Relaxed surfaces of InAl2Sb3 (Cc)

Miller indices refer to the conventional cell with roughly a = 7.8 Å, b = 13.5 Å, c = 7.8 Å, beta = 109.4°. A slab's termination, or an adsorbate's site, needn't be the most stable one. Unless it was free, the lattice is the bulk crystal's, which may come from another functional.

A (13-3) slab (20 Al, 10 In and 30 Sb atoms), relaxed in r2SCAN with the first 12 atoms held:
60
Lattice="13.3471 0 0 -4.4521 12.6 0 0 0 23.4511" pbc="T T F"
Sb 5.028 11.726 11.619
Al 2.791 3.902 11.704
Al 7.265 3.936 11.723
In 11.723 3.954 11.737
Sb 5.019 5.369 11.729
Sb 0.692 5.584 11.731
Sb 9.397 5.564 11.703
In -1.655 10.212 11.707
Al 2.809 10.228 11.718
Al 7.279 10.259 11.744
Sb -3.938 11.882 11.717
Sb 0.671 11.814 11.832
Sb 5.039 5.545 6.943
Sb 9.36 5.782 7.042
Sb 0.555 11.883 6.961
Sb 4.885 12.059 7.025
Sb 0.71 5.772 7.067
Sb -3.704 12.053 7.066
Al 2.83 4.386 7.82
Al 7.253 4.394 7.826
In 11.701 4.405 7.776
Al -1.604 10.631 7.833
Al 2.75 10.705 7.818
In 7.26 10.75 7.775
Al 0.593 0.727 9.424
In 5.048 0.738 9.422
Al 9.462 0.703 9.407
Al 0.618 7.038 9.435
In 5.024 7.011 9.4
Al 9.459 7.026 9.421
Sb -1.639 8.517 9.416
Sb 11.697 2.189 9.492
Sb 2.72 2.366 9.513
Sb 7.362 2.381 9.534
Sb 2.73 8.689 9.523
Sb 7.335 8.635 9.606
Sb 2.807 2.236 13.832
Sb 7.196 2.381 13.913
Sb -1.648 8.48 13.942
Sb 2.741 8.665 13.919
Sb 7.353 8.69 13.926
Al 0.592 0.725 14.013
In 9.47 0.679 14.032
Al 5.052 0.763 14.034
Al 0.594 7.034 14.014
Al 9.465 7.016 13.989
Sb 11.786 2.318 14.05
In 5.058 7.015 14.075
Al 7.267 4.387 15.628
Al 11.701 4.451 15.584
Al 2.824 10.691 15.616
Al 7.252 10.697 15.635
In 2.827 4.338 15.697
In -1.625 10.688 15.667
Sb 9.469 5.677 16.314
Sb 0.505 5.771 16.381
Sb -3.961 12.072 16.387
Sb 0.707 12.085 16.396
Sb 5.029 11.837 16.506
Sb 5.152 5.644 16.589

A (101) slab (20 Al, 10 In and 30 Sb atoms), relaxed in r2SCAN with the first 12 atoms held:
60
Lattice="12.5686 0 0 0 13.3614 0 0 0 23.4372" pbc="T T F"
Sb 7.902 7.781 11.626
Sb 1.618 12.261 11.626
Al 3.138 1.108 11.719
In 9.425 1.143 11.717
Sb 1.501 3.229 11.722
Sb 7.785 3.452 11.722
In 3.141 5.537 11.717
Al 9.422 5.573 11.719
Al 9.426 9.981 11.721
Al 3.142 10.061 11.721
Sb 1.586 7.897 11.811
Sb 7.871 12.146 11.811
Sb 1.481 7.772 6.926
Sb 7.765 12.27 6.926
Sb 7.618 7.944 7.043
Sb 1.334 12.098 7.043
Sb 7.591 3.189 7.062
Sb 1.307 3.491 7.062
In 2.636 1.122 7.772
Al 8.997 1.073 7.813
Al 2.713 5.608 7.813
In 8.921 5.558 7.772
Al 2.676 9.946 7.818
Al 8.96 10.096 7.818
Sb 11.103 1.105 9.411
Al 0.052 3.326 9.431
Al 6.337 3.354 9.431
Sb 4.819 5.576 9.411
In 0.064 7.818 9.408
Al 6.336 7.804 9.404
Al 0.051 12.238 9.404
In 6.348 12.224 9.408
Sb 4.686 9.922 9.53
Sb 10.97 10.12 9.53
Sb 4.758 1.2 9.59
Sb 11.043 5.481 9.59
Sb 4.798 1.102 13.836
Sb 11.082 5.578 13.836
Sb 10.972 9.91 13.913
Sb 4.687 10.132 13.913
Sb 11.064 1.2 14.039
Al 6.336 3.297 14.01
Al 0.051 3.384 14.01
Sb 4.78 5.481 14.039
Al 0.042 7.783 14.017
In 6.363 7.839 14.044
In 0.079 12.203 14.044
Al 6.326 12.259 14.017
Al 8.939 1.093 15.586
Al 2.655 5.588 15.586
Al 2.678 10.013 15.624
Al 8.962 10.029 15.624
In 2.701 1.108 15.705
In 8.985 5.573 15.705
Sb 1.404 7.797 16.332
Sb 7.688 12.245 16.332
Sb 7.591 3.217 16.382
Sb 1.307 3.464 16.382
Sb 7.702 7.919 16.577
Sb 1.418 12.123 16.577

A (33-1) slab (20 Al, 10 In and 30 Sb atoms), relaxed in r2SCAN with the first 12 atoms held:
60
Lattice="7.7115 0 0 -0.0274 21.8101 0 0 0 23.4311" pbc="T T F"
Sb 6.045 4.602 11.619
Sb 0.898 8.114 11.639
Al 0.983 0.022 11.726
Al 3.539 3.657 11.72
Al 6.074 7.289 11.705
In 0.937 10.927 11.711
Sb 3.641 11.749 11.742
In 3.555 14.562 11.741
Sb 6.224 15.507 11.73
Al 6.13 18.194 11.745
Sb 3.488 0.978 11.799
Sb 0.918 19.153 11.812
Sb 3.593 0.685 6.894
Sb 0.977 19.059 6.934
Sb 6.404 4.344 7.005
Sb 1.267 8.199 7.069
Sb 3.68 11.75 7.117
Sb 6.211 15.368 7.09
In 3.883 3.341 7.749
In 6.533 7.033 7.798
Al 6.468 17.909 7.804
Al 1.26 21.554 7.781
Al 1.372 10.717 7.881
Al 3.921 14.278 7.859
In 4.789 0.057 9.418
Al 7.389 3.707 9.426
Al 2.228 7.333 9.425
Al 4.772 10.939 9.431
Sb 7.285 11.895 9.412
Al 7.304 14.581 9.414
Sb 2.138 15.402 9.423
In 2.152 18.227 9.404
Sb 7.474 1.007 9.536
Sb 4.862 19.044 9.542
Sb 2.197 4.636 9.595
Sb 4.745 8.256 9.586
Sb 4.707 19.159 13.834
Sb 7.318 0.877 13.857
Sb 4.911 8.263 13.925
Al 4.778 0.049 14
In 7.333 3.703 14.016
Sb 2.342 4.516 13.96
In 2.227 7.341 14.048
Al 4.808 10.945 14.027
Sb 7.309 11.913 14.007
Al 7.327 14.595 14.032
Sb 2.14 15.539 14.016
Al 2.186 18.238 14.043
Al 3.844 14.239 15.55
Al 1.288 10.668 15.599
Al 4.034 3.417 15.655
Al 6.497 7.085 15.672
In 6.436 17.904 15.656
In 1.391 21.578 15.689
Sb 3.614 11.712 16.303
Sb 3.899 0.877 16.407
Sb 6.161 15.207 16.374
Sb 6.248 4.581 16.514
Sb 1.043 8.193 16.504
Sb 1.224 18.893 16.473
